Relaxed structures from a DFT study of one added water molecule (whole or as two hydroxyls) in amorphous In-Ga-Zn oxide (In:Ga:Zn = 1:1:2)

They can include metastable forms and reference structures, such as a clean host or a free molecule. Learned potentials proposed many of the starting structures, and made any amorphous part.

A periodic cell (Ga18H2In18O91Zn36), relaxed in r2SCAN:
165
Lattice="12.6079 0 0 0 12.6079 0 0 0 12.6079" pbc="T T T"
Zn 9.164 10.923 0.016
O 9.848 0.137 0.112
Zn 7.817 3.627 0.112
O 1.634 6.27 0.108
O 11.509 6.77 0.225
O 5.135 9.85 0.218
O 3.185 11.853 0.227
Zn 5.323 11.925 0.197
O 8.121 9.276 0.345
O 10.827 9.712 0.3
In 9.744 7.859 0.573
O 2.5 3.256 0.838
O 7.227 11.953 0.771
Zn 11.667 0.437 0.941
O 7.721 5.516 0.89
In 2.528 1.079 1.041
Ga 6.198 6.496 0.973
Ga 8.451 0.621 1.344
Zn 3.039 6.68 1.333
Ga 12.509 9.875 1.281
Ga 10.776 3.899 1.404
O 12.518 4.587 1.505
Ga 0.225 6.45 1.496
Zn 6.775 10.06 1.53
O 8.033 2.371 1.551
Zn 3.638 10.142 1.56
O 4.531 1.438 1.709
O 4.653 5.707 1.7
O 11.36 2.174 1.774
In 4.596 3.592 1.806
O 12.015 11.472 2.075
O 6.35 7.828 2.237
O 1.738 10.136 2.167
O 12.417 8.299 2.318
O 3.529 8.278 2.354
O 9.548 7.942 2.616
In 1.04 3.295 2.693
O 9.855 4.734 2.694
O 1.398 1.224 2.805
Zn 7.992 5.017 2.785
O 1.634 6.358 2.809
O 4.766 11.187 2.777
O 9.394 0.211 2.875
H 1.687 10.774 2.916
Ga 4.914 0.363 3.219
O 6.224 3.905 3.277
Zn 1.68 8.374 3.288
Zn 7.37 2.302 3.424
Ga 4.875 7.611 3.375
O 7.403 10.271 3.394
O 3.038 3.664 3.498
In 10.551 1.79 3.709
Ga 10.97 8.266 3.731
O 6.612 0.609 3.8
In 7.815 8.281 3.788
Ga 12.091 11.357 3.901
Zn 8.175 11.934 4.044
O 12.073 3.405 4.157
Zn 2.636 5.443 4.192
Zn 10.848 5.003 4.27
O 7.578 6.198 4.35
O 11.667 6.733 4.43
Ga 1.754 0.527 4.529
O 3.635 0.717 4.517
O 8.886 2.736 4.51
Zn 5.696 10.599 4.451
O 1.3 11.341 4.512
O 11.263 9.882 4.6
O 11.759 0.359 4.67
O 4.359 6.343 4.694
O 5.579 8.669 4.728
Zn 3.555 2.562 5.107
In 5.965 4.941 5.094
O 1.708 8.38 5.197
O 9.267 8.296 5.318
O 1.62 1.965 5.799
O 1.455 5.037 5.774
O 8.92 11.733 5.835
In 0.473 6.906 5.93
In 12.599 3.301 6.135
O 10.19 4.842 6.121
In 8.859 6.454 6.137
Zn 1.877 10.132 6.061
O 5.74 11.582 6.086
Zn 10.605 0.063 6.243
O 4.588 3.778 6.208
Zn 9.922 9.95 6.205
In 4.548 7.971 6.437
In 8.845 3.137 6.54
O 10.779 1.975 6.559
O 7.291 4.907 6.762
Zn 7.324 12.524 6.779
Zn 3.115 4.919 6.949
O 3.706 9.828 6.874
Ga 4.21 11.907 7.046
O 7.33 1.81 7.156
O 2.202 12.002 7.176
O 4.186 1.169 7.392
Zn 5.579 2.479 7.526
O 3.208 6.779 7.519
O 11.831 6.92 7.547
O 6.414 7.854 7.463
O 11.089 11.287 7.558
In 2.211 1.547 7.877
O 12.19 3.813 8.09
Zn 7.252 9.442 8.078
O 9.249 9.41 8.06
O 1.163 9.585 8.06
Zn 10.719 5.233 8.158
O 2.488 3.712 8.333
O 9.052 6.527 8.258
In 6.995 6.097 8.534
O 7.599 11.384 8.455
In 0.409 11.544 8.463
O 9.384 3.452 8.6
O 0.348 1.057 8.736
In 10.98 1.989 8.65
Zn 0.354 7.978 8.668
Ga 9.494 11.181 8.839
In 3.086 9.916 8.929
O 4.56 11.43 8.875
Zn 0.939 4.608 9.169
Zn 10.013 7.971 9.156
O 9.87 0.325 9.387
O 5.151 5.776 9.372
O 5.662 2.945 9.496
Zn 7.73 3.177 9.509
In 3.26 6.575 9.648
O 1.174 6.47 9.745
Zn 3.759 3.288 9.795
Zn 6.285 11.513 9.826
Zn 3.72 0.092 10.144
O 11.689 8.439 10.107
O 2.114 11.432 10.096
O 2.697 1.687 10.176
O 11.032 5.392 10.19
O 6.449 9.478 10.19
H 11.233 12.139 10.21
O 3.67 8.51 10.345
O 7.443 5.032 10.4
O 12.009 11.556 10.402
O 9.576 10.406 10.61
Zn 0.743 1.635 10.715
O 11.307 2.119 10.776
O 3.465 4.845 11.032
Zn 9.182 5.593 11.046
Zn 8.11 9.059 10.995
O 5.464 0.172 11.077
Zn 9.508 1.155 11.105
O 0.699 3.808 11.086
Ga 5.588 5.095 11.064
Zn 12.284 6.774 11.081
O 9.204 7.493 11.11
O 7.95 2.256 11.232
Ga 11.414 3.888 11.167
Ga 11.454 9.928 11.16
Zn 6.004 1.996 11.266
Ga 5.214 8.716 11.367
Ga 1.594 11.473 11.849
O 5.598 6.929 11.887
Ga 2.017 4.529 12.177
O 0.648 9.957 12.179
O 0.807 0.525 12.407
O 5.683 3.692 12.363
O 10.007 4.138 12.358

A periodic cell (Ga18H2In18O91Zn36), relaxed in HSE06:
165
Lattice="12.6079 0 0 0 12.6079 0 0 0 12.6079" pbc="T T T"
Zn 9.203 10.932 0.01
O 9.843 0.152 0.114
Zn 7.787 3.612 0.121
O 1.645 6.25 0.119
O 11.522 6.774 0.227
O 5.136 9.847 0.22
O 3.187 11.87 0.245
Zn 5.315 11.917 0.175
O 10.857 9.722 0.288
O 8.158 9.296 0.362
In 9.783 7.888 0.572
O 2.495 3.248 0.828
O 7.212 11.96 0.772
Zn 11.668 0.443 0.946
O 7.691 5.489 0.898
In 2.526 1.087 1.049
Ga 6.183 6.481 0.987
Ga 8.439 0.617 1.34
Ga 12.532 9.886 1.279
Ga 10.776 3.904 1.407
Zn 3.04 6.678 1.354
O 12.514 4.589 1.531
Ga 0.237 6.444 1.487
Zn 6.795 10.079 1.524
O 8.018 2.36 1.554
Zn 3.648 10.142 1.581
O 4.514 1.454 1.73
O 4.64 5.678 1.679
O 11.357 2.18 1.783
In 4.586 3.587 1.807
O 12.024 11.473 2.075
O 1.743 10.138 2.184
O 6.344 7.798 2.259
O 12.417 8.309 2.305
O 3.535 8.274 2.372
O 9.556 7.944 2.607
In 1.021 3.286 2.695
O 9.845 4.714 2.697
O 1.401 1.231 2.807
Zn 7.985 5.014 2.786
O 1.623 6.378 2.813
O 4.752 11.196 2.798
O 9.385 0.208 2.864
H 1.681 10.772 2.93
Ga 4.914 0.367 3.223
O 6.206 3.889 3.291
Zn 1.678 8.377 3.297
Zn 7.368 2.292 3.432
Ga 4.878 7.621 3.402
O 7.391 10.248 3.398
O 3.003 3.676 3.48
In 10.541 1.783 3.697
Ga 10.988 8.271 3.702
O 6.611 0.595 3.797
In 7.827 8.267 3.772
Ga 12.083 11.358 3.901
Zn 8.177 11.917 4.031
O 12.071 3.397 4.169
Zn 2.631 5.454 4.187
Zn 10.839 4.992 4.271
O 7.568 6.193 4.35
O 11.639 6.735 4.425
Ga 1.764 0.525 4.525
O 3.633 0.736 4.513
O 8.894 2.717 4.514
Zn 5.688 10.59 4.458
O 1.286 11.352 4.516
O 11.241 9.882 4.579
O 11.726 0.354 4.657
O 4.363 6.335 4.691
O 5.564 8.666 4.757
Zn 3.529 2.585 5.079
In 5.957 4.939 5.089
O 1.646 8.386 5.205
O 9.221 8.289 5.331
O 1.612 1.955 5.802
O 1.448 5.046 5.768
O 8.914 11.724 5.829
In 0.441 6.891 5.91
In 12.6 3.282 6.133
O 10.157 4.848 6.114
In 8.832 6.45 6.137
Zn 1.871 10.122 6.077
O 5.719 11.585 6.09
Zn 10.598 0.058 6.242
O 4.58 3.774 6.187
Zn 9.902 9.942 6.193
In 8.85 3.127 6.534
In 4.569 7.979 6.471
O 10.783 1.971 6.568
O 7.27 4.921 6.758
Zn 7.318 12.514 6.775
Zn 3.111 4.922 6.942
O 3.693 9.81 6.896
O 7.327 1.812 7.115
Ga 4.202 11.901 7.061
O 2.203 11.998 7.181
O 4.181 1.155 7.432
Zn 5.578 2.469 7.508
O 3.249 6.771 7.527
O 11.845 6.918 7.544
O 6.414 7.856 7.493
O 11.099 11.295 7.56
In 2.214 1.552 7.875
O 12.191 3.814 8.071
Zn 10.711 5.23 8.143
Zn 7.278 9.435 8.091
O 9.265 9.414 8.069
O 1.163 9.599 8.088
O 2.485 3.71 8.32
O 9.04 6.53 8.253
In 6.99 6.091 8.532
O 7.613 11.385 8.46
In 0.412 11.555 8.458
In 10.987 1.99 8.645
O 9.384 3.438 8.582
O 0.357 1.06 8.723
Zn 0.359 7.976 8.668
Ga 9.507 11.184 8.839
In 3.077 9.921 8.944
O 4.559 11.409 8.876
Zn 0.939 4.609 9.16
Zn 10.018 7.964 9.157
O 9.892 0.324 9.389
O 5.163 5.787 9.391
O 5.669 2.952 9.475
Zn 7.739 3.198 9.516
In 3.274 6.577 9.647
O 1.195 6.472 9.739
Zn 3.763 3.298 9.779
Zn 6.282 11.492 9.821
Zn 3.73 0.104 10.12
O 11.697 8.438 10.11
O 2.128 11.441 10.104
O 2.701 1.695 10.161
O 11.034 5.391 10.181
O 6.464 9.472 10.213
H 11.242 12.134 10.193
O 3.685 8.508 10.334
O 7.45 5.044 10.398
O 12.017 11.555 10.385
O 9.596 10.41 10.61
Zn 0.752 1.64 10.709
O 11.314 2.132 10.757
O 3.463 4.848 11.019
Zn 8.129 9.07 11.019
O 5.467 0.172 11.064
Zn 9.52 1.165 11.099
O 0.698 3.82 11.085
Ga 5.598 5.103 11.071
Zn 9.188 5.599 11.06
Zn 12.285 6.77 11.071
O 9.216 7.497 11.133
Ga 11.478 9.932 11.149
Zn 6.013 1.996 11.232
O 7.956 2.261 11.227
Ga 11.419 3.893 11.159
Ga 5.217 8.712 11.371
O 5.6 6.931 11.902
Ga 1.613 11.489 11.853
Ga 2.028 4.521 12.167
O 0.665 9.978 12.181
O 5.672 3.687 12.345
O 0.819 0.533 12.407
O 10.03 4.144 12.359

A periodic cell (Ga18H2In18O91Zn36), relaxed in r2SCAN:
165
Lattice="12.6079 0 0 0 12.6079 0 0 0 12.6079" pbc="T T T"
O 9.854 0.111 0.108
Zn 7.768 3.585 0.141
O 1.74 6.123 0.079
O 5.119 9.804 0.139
O 3.275 11.939 0.138
O 10.954 9.626 0.158
O 8.134 9.294 0.322
Zn 5.339 11.963 0.255
O 11.535 6.844 0.439
O 1.442 10.029 0.449
O 2.564 3.222 0.809
In 9.712 7.894 0.766
O 7.261 11.968 0.783
Zn 11.68 0.423 0.93
O 7.712 5.487 0.917
In 2.565 1.066 1.003
Ga 6.19 6.469 0.962
Ga 12.396 9.885 1.276
Zn 3.463 10.194 1.3
Ga 8.51 0.633 1.374
O 12.543 4.375 1.376
Ga 0.304 6.176 1.375
Zn 3.021 6.718 1.352
Ga 10.732 3.806 1.45
Zn 6.694 9.997 1.489
O 8.117 2.39 1.595
O 4.572 1.447 1.687
O 4.619 5.735 1.684
O 11.291 2.097 1.838
In 4.584 3.592 1.792
O 12.079 11.484 2.09
O 6.256 7.87 2.176
O 3.299 8.426 2.346
O 12.46 8.633 2.599
O 4.692 11.159 2.625
In 1.043 3.192 2.691
O 9.94 4.865 2.669
O 9.546 8.056 2.749
O 1.41 1.149 2.765
Zn 8.043 4.936 2.792
O 1.55 6.32 2.768
O 9.409 0.166 2.908
Ga 4.884 0.327 3.158
O 6.215 3.878 3.236
Ga 4.746 7.695 3.285
Zn 7.34 2.264 3.44
Zn 1.565 8.264 3.423
O 7.338 10.264 3.362
O 3.009 3.629 3.497
O 6.585 0.564 3.752
In 10.563 1.715 3.793
In 7.716 8.283 3.812
Ga 10.974 8.322 3.876
Ga 12.172 11.273 3.913
Zn 8.137 11.903 4.018
O 12.087 3.393 4.14
Zn 2.576 5.393 4.192
Zn 10.943 5.042 4.268
O 7.523 6.19 4.269
O 8.895 2.792 4.433
Zn 5.601 10.619 4.364
Ga 1.735 0.431 4.489
O 3.614 0.649 4.459
O 1.346 11.224 4.521
O 4.289 6.36 4.56
O 11.703 6.795 4.555
O 11.856 0.303 4.676
O 5.503 8.686 4.652
O 11.193 9.953 4.735
In 5.895 4.952 5.019
Zn 3.541 2.462 5.122
O 1.763 8.322 5.302
O 9.185 8.264 5.341
O 1.611 1.873 5.782
O 1.409 5.013 5.779
O 8.937 11.824 5.807
In 8.807 6.355 6.033
O 5.725 11.536 6.028
In 0.007 3.238 6.124
O 4.577 3.746 6.136
O 10.206 4.817 6.087
In 0.505 6.903 6.098
Zn 9.713 10.022 6.084
Zn 1.852 10.123 6.139
Zn 10.732 12.595 6.269
In 4.516 7.963 6.369
O 10.784 1.937 6.499
In 8.847 3.104 6.483
O 7.257 4.894 6.676
Zn 7.277 12.528 6.722
Zn 3.098 4.821 6.914
O 3.715 9.809 6.88
O 7.296 1.813 7.003
Ga 4.232 11.851 7.063
O 4.179 1.133 7.274
O 2.199 11.914 7.281
O 3.26 6.686 7.389
O 6.387 7.847 7.396
Zn 5.569 2.446 7.472
O 11.809 6.97 7.662
O 11.112 11.385 7.749
In 2.208 1.417 7.883
O 9.185 9.54 7.926
Zn 7.193 9.442 8.042
O 12.154 3.759 8.069
Zn 10.643 5.15 8.186
O 9.045 6.534 8.157
O 1.161 9.507 8.151
O 2.5 3.574 8.266
Zn 10.274 8.045 8.329
O 7.522 11.391 8.377
O 9.375 3.45 8.53
In 7.01 6.093 8.462
In 10.964 1.927 8.628
In 0.408 11.455 8.702
O 0.336 0.989 8.8
Ga 9.417 11.315 8.774
In 3.117 9.883 8.936
O 4.598 11.405 8.886
Zn 0.465 7.909 8.983
Zn 0.956 4.48 9.119
O 9.572 0.488 9.27
O 5.198 5.69 9.293
O 5.709 2.872 9.447
Zn 7.765 3.144 9.497
In 3.335 6.504 9.508
O 1.318 6.276 9.552
Zn 3.796 3.182 9.718
Zn 6.318 11.47 9.835
O 11.38 8.498 9.883
O 2.732 1.606 10.161
O 10.979 5.341 10.211
O 3.811 8.415 10.225
O 6.587 9.388 10.164
O 2.241 11.339 10.189
Zn 3.758 0 10.297
O 7.449 5.019 10.345
O 9.4 10.513 10.559
Zn 0.747 1.607 10.713
O 11.287 2.104 10.754
O 12.38 11.231 10.768
O 3.546 4.75 10.949
Ga 5.601 5.051 11.016
Zn 8.231 8.85 10.951
Ga 11.136 9.96 10.955
O 5.558 0.131 11.093
Zn 9.536 1.124 11.09
O 0.732 3.72 11.051
Zn 11.497 6.999 11.12
Zn 6.045 1.964 11.234
Ga 11.454 3.86 11.188
Zn 9.101 5.482 11.17
O 7.98 2.275 11.251
O 1.021 8.202 11.26
Ga 5.291 8.664 11.303
O 9.332 7.358 11.394
H 1.419 7.369 11.602
O 5.651 6.873 11.848
Ga 1.429 11.448 11.828
H 1.25 8.886 11.944
Ga 2.113 4.41 12.072
O 0.807 0.553 12.431
O 5.703 3.674 12.352
O 10.046 4.108 12.386
Zn 8.93 11.012 12.525

A periodic cell (Ga18H2In18O91Zn36), relaxed in HSE06:
165
Lattice="12.6079 0 0 0 12.6079 0 0 0 12.6079" pbc="T T T"
O 9.848 0.134 0.107
O 1.747 6.104 0.08
O 5.13 9.805 0.139
Zn 7.708 3.555 0.157
O 10.991 9.643 0.154
O 3.278 11.951 0.162
Zn 5.334 11.951 0.22
O 8.172 9.315 0.341
O 1.457 10.039 0.446
O 11.557 6.862 0.455
O 2.565 3.209 0.792
In 9.763 7.946 0.777
O 7.256 11.966 0.769
Zn 11.68 0.425 0.931
O 7.674 5.451 0.914
In 2.564 1.071 1.01
Ga 6.17 6.452 0.971
Ga 12.423 9.907 1.279
Zn 3.476 10.2 1.315
Ga 8.497 0.628 1.371
Ga 10.73 3.799 1.45
O 12.542 4.364 1.4
Ga 0.317 6.152 1.364
Zn 3.019 6.715 1.364
Zn 6.713 10.007 1.485
O 8.101 2.375 1.603
O 4.553 1.46 1.711
O 4.602 5.704 1.659
O 11.293 2.097 1.848
In 4.564 3.585 1.794
O 12.088 11.494 2.097
O 6.245 7.845 2.189
O 3.305 8.421 2.36
O 12.46 8.678 2.615
In 1.014 3.17 2.703
O 9.924 4.834 2.669
O 4.676 11.16 2.651
O 1.418 1.148 2.77
Zn 8.03 4.934 2.786
O 1.536 6.342 2.762
O 9.55 8.053 2.75
O 9.399 0.157 2.893
Ga 4.88 0.326 3.162
O 6.192 3.862 3.246
Ga 4.745 7.7 3.305
Zn 1.563 8.273 3.427
O 7.331 10.242 3.364
Zn 7.332 2.256 3.452
O 2.966 3.639 3.477
O 6.582 0.548 3.741
In 10.55 1.7 3.779
In 7.718 8.266 3.797
Ga 10.982 8.33 3.863
Ga 12.158 11.274 3.92
Zn 8.137 11.891 4.007
O 12.08 3.382 4.157
Zn 2.564 5.406 4.181
Zn 10.918 5.021 4.269
O 7.512 6.182 4.264
O 8.901 2.757 4.442
Zn 5.599 10.608 4.371
Ga 1.749 0.425 4.49
O 3.615 0.663 4.461
O 4.291 6.348 4.541
O 11.666 6.788 4.538
O 1.324 11.237 4.543
O 11.816 0.298 4.67
O 5.502 8.675 4.672
O 11.171 9.953 4.73
In 5.884 4.951 5.011
Zn 3.513 2.487 5.085
O 1.691 8.321 5.312
O 9.138 8.254 5.346
O 1.603 1.864 5.781
O 1.4 5.023 5.773
O 8.928 11.811 5.802
In 8.775 6.353 6.035
O 5.707 11.538 6.031
In 0.007 3.219 6.127
O 4.567 3.741 6.109
O 10.164 4.822 6.081
In 0.457 6.882 6.069
Zn 9.686 10.007 6.071
Zn 1.839 10.106 6.158
Zn 10.717 12.591 6.272
In 4.561 7.981 6.406
O 10.79 1.934 6.519
In 8.855 3.089 6.48
O 7.227 4.915 6.674
Zn 7.274 12.518 6.722
Zn 3.098 4.829 6.901
O 3.702 9.794 6.892
O 7.294 1.814 6.962
Ga 4.226 11.848 7.072
O 4.182 1.12 7.316
O 2.207 11.917 7.291
Zn 5.57 2.441 7.445
O 3.335 6.677 7.385
O 6.406 7.855 7.427
O 11.813 6.977 7.654
O 11.128 11.41 7.767
In 2.214 1.422 7.876
O 9.217 9.548 7.932
O 12.153 3.766 8.053
O 9.032 6.536 8.149
Zn 7.235 9.437 8.068
O 2.496 3.575 8.244
Zn 10.622 5.141 8.183
O 1.163 9.528 8.176
Zn 10.279 8.033 8.337
O 7.545 11.391 8.384
O 9.372 3.44 8.516
In 7.008 6.088 8.464
In 10.972 1.928 8.627
In 0.419 11.473 8.705
O 0.35 0.999 8.793
Ga 9.438 11.323 8.778
In 3.112 9.889 8.945
O 4.604 11.382 8.881
Zn 0.462 7.912 8.975
Zn 0.96 4.489 9.104
O 9.587 0.494 9.274
O 5.212 5.708 9.313
O 5.715 2.886 9.42
Zn 7.77 3.173 9.506
O 1.349 6.289 9.51
In 3.353 6.516 9.496
Zn 3.799 3.201 9.693
Zn 6.319 11.453 9.825
O 11.386 8.486 9.9
O 2.742 1.62 10.142
O 10.973 5.342 10.208
O 3.834 8.421 10.205
O 6.609 9.381 10.188
O 2.262 11.349 10.196
Zn 3.77 0.016 10.253
O 7.453 5.035 10.354
O 9.429 10.513 10.562
Zn 0.763 1.617 10.708
O 11.297 2.117 10.737
O 12.408 11.225 10.758
O 3.545 4.758 10.932
O 0.736 3.734 11.044
Ga 5.602 5.061 11.023
Zn 8.254 8.858 10.982
Ga 11.164 9.961 10.95
O 5.559 0.131 11.072
Zn 9.543 1.151 11.086
Zn 11.479 6.988 11.132
Zn 6.043 1.967 11.187
O 7.976 2.285 11.249
Ga 11.461 3.867 11.172
Zn 9.091 5.481 11.226
O 1.054 8.193 11.271
Ga 5.297 8.662 11.304
O 9.34 7.355 11.441
H 1.429 7.36 11.624
Ga 1.453 11.458 11.83
O 5.648 6.879 11.862
H 1.271 8.879 11.946
Ga 2.129 4.402 12.06
O 5.678 3.664 12.331
O 0.82 0.555 12.427
O 10.075 4.108 12.385
Zn 8.941 11.035 12.509
